Relaxed structures: Pm-3n Nb3Pt(110) on P63/mmc MnSb(10-10)

2 cells of Nb3Pt(110) on 3 of MnSb(10-10), with [1-10] along [1-21-3]; the film is strained by −2.1% and −3.3% in the plane and +3.2% along its normal. The learned potential PET-MAD placed the film on the substrate, for up to three pairs of terminations. DFT then relaxed up to 6 Å on each side of the interface, with the rest of the substrate held and the rest of the film rigid, and the same atoms of each slab alone.

The interface (24 Mn, 48 Nb, 16 Pt and 24 Sb atoms), relaxed in r2SCAN+rVV10:
112
Lattice="4.1246 5.7632 0 -8.2493 5.7632 0 0 0 40.96" pbc="T T F"
Sb 0 1.441 6.502
Sb -4.125 7.204 6.502
Sb 0 7.204 6.502
Mn -2.062 2.882 7.692
Mn 2.062 2.882 7.692
Mn -6.187 5.763 7.692
Mn -2.062 5.763 7.692
Mn 2.062 5.763 7.692
Mn -2.062 8.645 7.692
Sb -4.125 4.322 8.883
Sb 0 4.322 8.883
Sb -4.125 10.086 8.883
Sb -2.062 1.441 10.074
Sb -6.187 7.204 10.074
Sb -2.062 7.204 10.074
Mn 0 0 11.265
Mn -4.125 2.882 11.265
Mn 0 2.882 11.265
Mn -4.125 5.763 11.265
Mn 0 5.763 11.265
Mn -4.125 8.645 11.265
Sb -6.187 4.322 12.455
Sb -2.062 4.322 12.455
Sb 2.062 4.322 12.455
Sb 0 1.441 13.646
Sb -4.125 7.204 13.646
Sb 0 7.204 13.646
Mn -2.079 2.909 14.828
Mn 2.049 2.901 14.802
Mn -6.162 5.737 14.801
Mn 2.053 5.789 14.848
Mn -2.062 5.763 14.866
Mn -2.032 8.634 14.878
Sb -4.118 10.109 15.933
Sb 0.009 4.301 16.034
Sb -4.121 4.354 16.113
Sb -6.179 7.204 17.072
Sb -2.019 1.541 17.203
Sb -2.048 7.146 17.287
Mn -4.116 8.642 18.195
Mn -8.212 5.811 18.282
Mn 0.094 5.805 18.322
Mn -0.004 2.975 18.524
Mn 0.001 8.612 18.463
Mn -4.163 5.87 18.568
Sb 2.32 4.364 19.543
Sb -2.09 9.914 19.639
Sb -2.2 4.244 19.805
Nb -6.469 7.171 19.896
Nb -1.9 6.998 20.472
Nb 0.188 5.313 21.013
Nb -4.226 8.348 21.019
Nb -0.562 2.546 21.536
Nb -4.582 5.588 21.481
Nb -3.814 11.274 21.539
Nb 0.402 8.361 21.558
Pt -2.137 4.853 22.646
Pt -2.096 9.13 22.605
Pt 2.02 6.314 22.695
Pt -6.346 7.665 22.68
Nb 0.439 4.039 23.526
Nb -3.67 6.971 23.48
Nb -0.607 6.995 23.484
Nb -4.777 9.885 23.493
Nb -6.273 5.52 24.345
Nb -2.126 2.692 24.425
Nb -4.192 4.094 24.424
Nb -0.08 1.205 24.49
Nb 1.46 5.526 25.395
Nb -1.602 5.552 25.374
Nb -5.713 8.419 25.412
Nb -2.655 8.429 25.354
Pt -0.069 3.378 26.308
Pt -4.193 6.259 26.308
Pt -0.069 7.701 26.309
Pt -4.193 10.583 26.309
Nb -1.62 1.214 27.263
Nb -5.744 4.095 27.263
Nb -2.642 4.104 27.262
Nb -6.767 6.986 27.262
Nb 1.994 4.1 28.193
Nb -0.071 5.537 28.192
Nb -2.131 6.981 28.193
Nb -4.196 8.419 28.192
Nb -3.683 2.654 29.119
Nb -0.578 2.662 29.121
Nb -7.808 5.536 29.119
Nb -4.703 5.544 29.121
Pt -2.127 4.821 30.049
Pt -6.252 7.703 30.049
Pt 1.991 6.259 30.052
Pt -2.134 9.141 30.052
Nb 0.467 4.13 31.025
Nb -3.658 7.012 31.025
Nb -0.608 6.951 31.016
Nb -4.733 9.833 31.016
Nb -0.067 1.217 31.896
Nb -2.13 2.657 31.903
Nb -4.191 4.098 31.896
Nb -6.255 5.538 31.903
Nb -1.617 5.532 32.885
Nb 1.477 5.546 32.898
Nb -5.742 8.413 32.885
Nb -2.648 8.428 32.898
Pt -0.087 3.332 33.724
Pt -4.212 6.213 33.724
Pt -0.046 7.74 33.714
Pt -4.171 10.622 33.714
Nb -1.603 1.231 34.605
Nb -5.727 4.113 34.605
Nb -2.644 4.075 34.597
Nb -6.769 6.957 34.597

The strained slab of Pm-3n Nb3Pt(110) alone (48 Nb and 16 Pt atoms), relaxed in r2SCAN+rVV10:
64
Lattice="4.1246 5.7632 0 -8.2493 5.7632 0 0 0 26.88" pbc="T T F"
Nb 1.963 4.208 6.55
Nb -2.162 7.089 6.55
Nb -0.099 5.647 6.662
Nb -4.224 8.529 6.662
Nb -3.697 2.734 7.328
Nb -0.625 2.797 7.328
Nb -7.822 5.616 7.328
Nb -4.75 5.679 7.328
Pt -2.237 4.891 8.121
Pt 2.039 6.405 8.121
Pt -6.362 7.772 8.121
Pt -2.085 9.286 8.121
Nb 0.391 4.19 9.204
Nb -3.733 7.072 9.204
Nb -0.589 7.105 9.204
Nb -4.713 9.986 9.204
Nb -0.099 1.324 10.106
Nb -2.161 2.766 10.099
Nb -4.224 4.206 10.106
Nb -6.285 5.648 10.099
Nb -1.653 5.632 11.006
Nb 1.457 5.664 11.006
Nb -5.778 8.514 11.006
Nb -2.668 8.545 11.006
Pt -0.098 3.485 11.981
Pt -4.223 6.367 11.981
Pt -0.098 7.809 11.983
Pt -4.223 10.69 11.983
Nb -1.649 1.321 12.937
Nb -5.774 4.203 12.937
Nb -2.672 4.212 12.935
Nb -6.797 7.093 12.935
Nb 1.964 4.207 13.867
Nb -0.1 5.645 13.865
Nb -2.16 7.088 13.867
Nb -4.225 8.526 13.865
Nb -3.712 2.762 14.793
Nb -0.608 2.769 14.795
Nb -7.837 5.643 14.793
Nb -4.732 5.651 14.795
Pt -2.157 4.928 15.723
Pt 1.961 6.366 15.726
Pt -6.281 7.81 15.723
Pt -2.163 9.248 15.726
Nb 0.437 4.237 16.698
Nb -3.687 7.119 16.698
Nb -0.638 7.059 16.69
Nb -4.763 9.94 16.69
Nb -0.096 1.324 17.57
Nb -2.16 2.764 17.577
Nb -4.221 4.205 17.57
Nb -6.284 5.646 17.577
Nb -1.647 5.639 18.559
Nb 1.448 5.654 18.571
Nb -5.771 8.52 18.559
Nb -2.677 8.535 18.571
Pt -0.116 3.439 19.398
Pt -4.241 6.32 19.398
Pt -0.076 7.847 19.388
Pt -4.2 10.729 19.388
Nb -1.632 1.339 20.279
Nb -5.757 4.22 20.279
Nb -2.674 4.182 20.271
Nb -6.798 7.064 20.271

The interface (24 Mn, 48 Nb, 16 Pt and 24 Sb atoms), relaxed in r2SCAN+rVV10:
112
Lattice="4.1246 5.7632 0 -8.2493 5.7632 0 0 0 40.96" pbc="T T F"
Sb 0 1.441 6.623
Sb -4.125 7.204 6.623
Sb 0 7.204 6.623
Mn -2.062 2.882 7.814
Mn 2.062 2.882 7.814
Mn -6.187 5.763 7.814
Mn -2.062 5.763 7.814
Mn 2.062 5.763 7.814
Mn -2.062 8.645 7.814
Sb -4.125 4.322 9.005
Sb 0 4.322 9.005
Sb -4.125 10.086 9.005
Sb -2.062 1.441 10.195
Sb -6.187 7.204 10.195
Sb -2.062 7.204 10.195
Mn 0 0 11.386
Mn -4.125 2.882 11.386
Mn 0 2.882 11.386
Mn -4.125 5.763 11.386
Mn 0 5.763 11.386
Mn -4.125 8.645 11.386
Sb -6.187 4.322 12.577
Sb -2.062 4.322 12.577
Sb 2.062 4.322 12.577
Sb 0 1.441 13.767
Sb -4.125 7.204 13.767
Sb 0 7.204 13.767
Mn -2.064 2.88 14.946
Mn -2.056 5.737 14.948
Mn 2.055 5.731 14.934
Mn -6.182 5.775 14.965
Mn -2.094 8.647 14.97
Mn -6.155 8.662 14.977
Sb -4.144 4.304 16.084
Sb -0.006 4.289 16.18
Sb -4.098 10.18 16.199
Sb 2.096 7.139 17.214
Sb -2.167 7.132 17.296
Sb -6.13 7.251 17.333
Mn -0.135 8.529 18.341
Mn -4.205 5.739 18.466
Mn -4.005 8.687 18.489
Mn 0.041 2.851 18.579
Mn -0.22 5.697 18.611
Mn -8.057 5.896 18.725
Sb -2.444 4.177 19.724
Sb 2.387 4.333 19.747
Sb -6.099 4.269 19.858
Nb 1.744 7.095 19.989
Nb -2.406 7.088 20.329
Nb -5.611 7.251 20.322
Pt 0.004 1.633 21.14
Nb -0.017 4.173 21.051
Pt -4.061 9.218 21.624
Pt -4.043 5.164 21.663
Pt -0.016 6.663 21.806
Nb 2.568 5.589 22.431
Nb -1.497 8.675 22.431
Nb -2.312 3.025 22.453
Nb -6.617 5.808 22.468
Nb 1.967 2.816 23.246
Nb -2.066 5.828 23.445
Nb -4.112 7.254 23.39
Nb 0.055 4.467 23.696
Nb -0.477 1.506 24.219
Nb -4.596 4.352 24.338
Nb -3.577 10.122 24.329
Nb 0.636 7.306 24.358
Pt -2.057 3.637 25.321
Pt 2.199 5.096 25.323
Pt -6.163 6.524 25.29
Pt -2.01 7.977 25.254
Nb 0.56 2.917 26.215
Nb -3.565 5.799 26.215
Nb -0.463 5.808 26.214
Nb -4.588 8.69 26.214
Nb -2.016 1.478 27.144
Nb -4.076 2.922 27.145
Nb -6.141 4.359 27.144
Nb -8.201 5.803 27.145
Nb -1.503 4.358 28.071
Nb 1.601 4.366 28.073
Nb -5.628 7.24 28.071
Nb -2.523 7.247 28.073
Pt 0.048 2.2 29.023
Pt -4.076 5.081 29.023
Pt 0.049 6.523 29.025
Pt -4.076 9.405 29.025
Nb -2.529 2.926 29.981
Nb -6.654 5.808 29.981
Nb 2.62 5.801 29.984
Nb -1.505 8.683 29.984
Nb 0.048 4.354 30.882
Nb -2.01 5.801 30.88
Nb -4.076 7.235 30.882
Nb -6.134 8.682 30.88
Nb -0.443 1.512 31.823
Nb -4.567 4.393 31.823
Nb 0.54 7.21 31.822
Nb -3.584 10.092 31.822
Pt -1.974 3.704 32.799
Pt 2.066 5.018 32.797
Pt -6.099 6.585 32.799
Pt -2.059 7.899 32.797
Nb 0.577 2.938 33.701
Nb -3.548 5.82 33.701
Nb -0.483 5.779 33.691
Nb -4.608 8.66 33.691
Nb -2.013 1.479 34.403
Nb -4.085 2.914 34.408
Nb -6.137 4.361 34.403
Nb -8.209 5.796 34.408

The strained slab of Pm-3n Nb3Pt(110) alone (48 Nb and 16 Pt atoms), relaxed in r2SCAN+rVV10:
64
Lattice="4.1246 5.7632 0 -8.2493 5.7632 0 0 0 26.88" pbc="T T F"
Nb -1.523 4.207 6.6
Nb 1.556 4.189 6.602
Nb -5.647 7.088 6.6
Nb -2.569 7.071 6.602
Pt 0.062 2.105 7.488
Pt -4.063 4.986 7.488
Pt -0.03 6.29 7.484
Pt -4.154 9.171 7.484
Nb -2.587 2.724 8.293
Nb -6.711 5.605 8.293
Nb 2.62 5.671 8.297
Nb -1.505 8.553 8.297
Nb 0.017 4.198 9.3
Nb -2.045 5.638 9.29
Nb -4.107 7.079 9.3
Nb -6.17 8.52 9.29
Nb -0.517 1.289 10.212
Nb -4.642 4.171 10.212
Nb 0.549 7.106 10.207
Nb -3.575 9.988 10.207
Pt -2.04 3.485 11.123
Pt 2.074 4.91 11.124
Pt -6.165 6.367 11.123
Pt -2.051 7.792 11.124
Nb 0.528 2.753 12.086
Nb -3.597 5.635 12.086
Nb -0.495 5.644 12.085
Nb -4.62 8.526 12.085
Nb 2.076 7.077 13.015
Nb 0.016 8.521 13.016
Nb -2.048 9.958 13.015
Nb -4.108 11.402 13.016
Nb -1.536 4.194 13.943
Nb 1.569 4.202 13.944
Nb -5.66 7.075 13.943
Nb -2.556 7.083 13.944
Pt 0.016 2.036 14.895
Pt -4.109 4.917 14.895
Pt 0.016 6.359 14.896
Pt -4.108 9.241 14.896
Nb -2.561 2.762 15.852
Nb -6.686 5.644 15.852
Nb 2.588 5.637 15.855
Nb -1.537 8.519 15.855
Nb 0.016 4.189 16.753
Nb -2.042 5.637 16.751
Nb -4.109 7.071 16.753
Nb -6.166 8.518 16.751
Nb -0.475 1.347 17.694
Nb -4.6 4.229 17.694
Nb 0.508 7.046 17.693
Nb -3.616 9.928 17.693
Pt -2.006 3.54 18.67
Pt 2.034 4.854 18.668
Pt -6.131 6.421 18.67
Pt -2.091 7.735 18.668
Nb 0.545 2.774 19.572
Nb -0.515 5.615 19.562
Nb -3.58 5.656 19.572
Nb -4.64 8.496 19.562
Nb 2.08 7.079 20.274
Nb 0.008 8.513 20.279
Nb -2.045 9.96 20.274
Nb -4.117 11.395 20.279

The interface (24 Mn, 48 Nb, 16 Pt and 24 Sb atoms), relaxed in r2SCAN+rVV10:
112
Lattice="4.1246 5.7632 0 -8.2493 5.7632 0 0 0 43.2" pbc="T T F"
Sb 0 1.441 7.483
Sb -4.125 7.204 7.483
Sb 0 7.204 7.483
Mn -2.062 2.882 8.674
Mn 2.062 2.882 8.674
Mn -6.187 5.763 8.674
Mn -2.062 5.763 8.674
Mn 2.062 5.763 8.674
Mn -2.062 8.645 8.674
Sb -4.125 4.322 9.864
Sb 0 4.322 9.864
Sb -4.125 10.086 9.864
Sb -2.062 1.441 11.055
Sb -6.187 7.204 11.055
Sb -2.062 7.204 11.055
Mn 0 0 12.246
Mn -4.125 2.882 12.246
Mn 0 2.882 12.246
Mn -4.125 5.763 12.246
Mn 0 5.763 12.246
Mn -4.125 8.645 12.246
Sb -6.187 4.322 13.436
Sb -2.062 4.322 13.436
Sb 2.062 4.322 13.436
Sb 0 1.441 14.627
Sb -4.125 7.204 14.627
Sb 0 7.204 14.627
Mn -2.081 2.898 15.814
Mn 2.057 2.878 15.777
Mn -2.044 5.747 15.814
Mn -6.182 5.766 15.776
Mn 2.049 5.762 15.801
Mn -2.049 8.646 15.801
Sb -4.125 10.085 16.925
Sb 0.036 4.259 17.031
Sb -4.161 4.386 17.03
Sb -6.187 7.204 18.142
Sb -1.998 1.48 18.166
Sb -2.127 7.165 18.166
Mn -8.136 5.787 19.235
Mn -4.239 8.621 19.236
Mn 0.079 5.803 19.288
Mn -0.08 8.606 19.288
Mn 0.158 2.777 19.771
Mn -4.283 5.867 19.772
Sb -2.062 4.322 20.183
Sb 2.361 4.641 20.718
Sb -2.361 9.767 20.719
Pt 0 0.821 21.72
Pt -4.123 7.823 21.721
Pt -4.067 3.576 21.867
Pt -0.057 5.068 21.868
Nb -1.575 2.721 22.63
Nb -2.549 5.923 22.629
Nb 1.581 2.828 22.669
Nb -5.705 5.817 22.67
Nb -4.124 10.086 23.444
Nb 2.043 5.756 23.55
Nb 0 7.204 23.583
Nb -2.042 8.652 23.55
Nb 0.5 1.451 24.54
Nb -0.561 4.269 24.517
Nb -3.563 4.376 24.516
Nb -4.624 7.194 24.541
Pt 2.067 3.6 25.415
Pt -6.19 5.045 25.415
Pt -2.083 2.143 25.461
Pt -2.04 6.501 25.461
Nb 3.612 5.744 26.344
Nb -3.611 8.665 26.345
Nb -0.519 8.662 26.35
Nb 0.519 5.747 26.351
Nb 0.001 2.883 27.313
Nb -2.064 4.32 27.312
Nb -4.124 5.764 27.313
Nb -6.188 7.202 27.312
Nb 2.574 4.319 28.24
Nb -1.551 7.201 28.24
Nb 1.554 7.208 28.242
Nb -2.571 10.09 28.242
Pt 0.001 0.721 29.194
Pt -4.124 3.603 29.194
Pt 0.001 5.043 29.192
Pt -4.124 7.924 29.192
Nb -1.55 2.879 30.148
Nb 1.552 2.888 30.146
Nb -5.675 5.76 30.148
Nb -2.573 5.769 30.146
Nb 2.065 5.758 31.058
Nb 0.004 7.202 31.056
Nb -2.06 8.64 31.058
Nb -4.12 10.083 31.056
Nb 0.503 1.433 32.031
Nb -3.621 4.315 32.031
Nb -0.505 4.332 32.034
Nb -4.629 7.213 32.034
Pt -2.088 2.121 32.86
Pt 2.093 3.641 32.861
Pt -6.213 5.002 32.86
Pt -2.032 6.522 32.861
Nb 0.516 5.765 33.984
Nb 3.607 5.763 33.982
Nb -3.609 8.647 33.984
Nb -0.518 8.644 33.982
Nb 0.003 2.883 34.707
Nb -2.064 4.322 34.693
Nb -4.122 5.764 34.707
Nb -6.188 7.203 34.693
Nb 2.505 4.253 35.628
Nb -1.62 7.135 35.628
Nb 1.608 7.286 35.627
Nb -2.517 10.167 35.627

The strained slab of Pm-3n Nb3Pt(110) alone (48 Nb and 16 Pt atoms), relaxed in r2SCAN+rVV10:
64
Lattice="4.1246 5.7632 0 -8.2493 5.7632 0 0 0 26.88" pbc="T T F"
Pt 0.062 0.801 6.625
Pt -4.063 3.683 6.626
Pt -0.065 4.958 6.625
Pt -4.19 7.84 6.624
Nb -1.622 2.775 7.173
Nb 1.619 2.981 7.173
Nb -5.747 5.657 7.174
Nb -2.506 5.864 7.173
Nb 2.062 5.759 8.283
Nb 0 7.2 8.288
Nb -2.063 8.64 8.283
Nb -4.125 10.081 8.287
Nb 0.576 1.522 9.133
Nb -0.576 4.234 9.133
Nb -3.548 4.403 9.133
Nb -4.7 7.115 9.133
Pt -2.07 2.142 10.094
Pt 2.07 3.612 10.095
Pt -6.194 5.024 10.094
Pt -2.055 6.494 10.095
Nb 0.493 5.732 11.004
Nb 3.631 5.786 11.003
Nb -3.632 8.614 11.004
Nb -0.494 8.668 11.003
Nb 0 2.879 11.959
Nb -2.064 4.316 11.958
Nb -4.124 5.76 11.959
Nb -6.189 7.198 11.958
Nb 2.573 4.315 12.885
Nb -1.552 7.197 12.885
Nb 1.553 7.204 12.887
Nb -2.572 10.086 12.887
Pt 0 0.717 13.839
Pt -4.124 3.599 13.839
Pt 0 5.038 13.837
Pt -4.125 7.92 13.837
Nb -1.551 2.874 14.793
Nb 1.551 2.884 14.792
Nb -5.676 5.756 14.793
Nb -2.574 5.765 14.792
Nb 2.064 5.754 15.703
Nb 0.004 7.198 15.701
Nb -2.061 8.636 15.703
Nb -4.121 10.079 15.701
Nb 0.503 1.429 16.676
Nb -3.622 4.311 16.676
Nb -0.505 4.328 16.679
Nb -4.63 7.209 16.679
Pt -2.089 2.117 17.505
Pt 2.092 3.637 17.507
Pt -6.214 4.998 17.505
Pt -2.033 6.518 17.507
Nb 0.515 5.761 18.63
Nb 3.607 5.759 18.627
Nb -3.609 8.643 18.63
Nb -0.518 8.64 18.627
Nb -2.064 4.317 19.338
Nb -6.189 7.199 19.338
Nb 0.002 2.879 19.353
Nb -4.122 5.76 19.353
Nb 2.504 4.249 20.273
Nb -1.621 7.131 20.273
Nb 1.607 7.282 20.273
Nb -2.517 10.163 20.273
